Relaxed crystal structures

ScAu2Be2 (I4/mmm), relaxed in r2SCAN:
{"group": "I4/mmm", "cell": {"a": 3.581, "c": 11.984}, "sites": [["Sc", "2a", 0, 0, 0], ["Be", "4d", 0, 0.5, 0.25], ["Au", "4e", 0, 0, 0.3814]]}

LaAu2Al2 (I4/mmm), relaxed in PBEsol:
{"group": "I4/mmm", "cell": {"a": 4.303, "c": 11.112}, "sites": [["La", "2a", 0, 0, 0], ["Al", "4d", 0, 0.5, 0.25], ["Au", "4e", 0, 0, 0.3765]]}

SrAu2Be2 (I4/mmm), relaxed in r2SCAN:
{"group": "I4/mmm", "cell": {"a": 4.086, "c": 11.063}, "sites": [["Sr", "2a", 0, 0, 0], ["Be", "4d", 0, 0.5, 0.25], ["Au", "4e", 0, 0, 0.359]]}

SrAu2Zn2 (I4/mmm), relaxed in r2SCAN:
{"group": "I4/mmm", "cell": {"a": 4.278, "c": 11.671}, "sites": [["Sr", "2a", 0, 0, 0], ["Zn", "4d", 0, 0.5, 0.25], ["Au", "4e", 0, 0, 0.379]]}

ThAu2Be2 (I4/mmm), relaxed in r2SCAN:
{"group": "I4/mmm", "cell": {"a": 4.255, "c": 9.606}, "sites": [["Th", "2a", 0, 0, 0], ["Au", "4d", 0, 0.5, 0.25], ["Be", "4e", 0, 0, 0.3799]]}

ThAu2Al2 (I4/mmm), relaxed in PBEsol:
{"group": "I4/mmm", "cell": {"a": 4.246, "c": 11.093}, "sites": [["Th", "2a", 0, 0, 0], ["Al", "4d", 0, 0.5, 0.25], ["Au", "4e", 0, 0, 0.3784]]}

ThAu2Zn2 (I4/mmm), relaxed in PBEsol:
{"group": "I4/mmm", "cell": {"a": 4.032, "c": 12.153}, "sites": [["Th", "2a", 0, 0, 0], ["Zn", "4d", 0, 0.5, 0.25], ["Au", "4e", 0, 0, 0.3881]]}

Hf2AuBe2 (I4/mmm), relaxed in r2SCAN:
{"group": "I4/mmm", "cell": {"a": 3.061, "c": 17.276}, "sites": [["Au", "2a", 0, 0, 0], ["Be", "4d", 0, 0.5, 0.25], ["Hf", "4e", 0, 0, 0.3848]]}

PaAu2Al2 (I4/mmm), relaxed in PBEsol:
{"group": "I4/mmm", "cell": {"a": 4.141, "c": 11.219}, "sites": [["Pa", "2a", 0, 0, 0], ["Al", "4d", 0, 0.5, 0.25], ["Au", "4e", 0, 0, 0.3824]]}

ThAu2Ga2 (I4/mmm), relaxed in PBEsol:
{"group": "I4/mmm", "cell": {"a": 4.207, "c": 11.312}, "sites": [["Th", "2a", 0, 0, 0], ["Ga", "4d", 0, 0.5, 0.25], ["Au", "4e", 0, 0, 0.3822]]}

YAu2Al2 (I4/mmm), relaxed in r2SCAN:
{"group": "I4/mmm", "cell": {"a": 4.155, "c": 11.379}, "sites": [["Y", "2a", 0, 0, 0], ["Al", "4d", 0, 0.5, 0.25], ["Au", "4e", 0, 0, 0.3804]]}
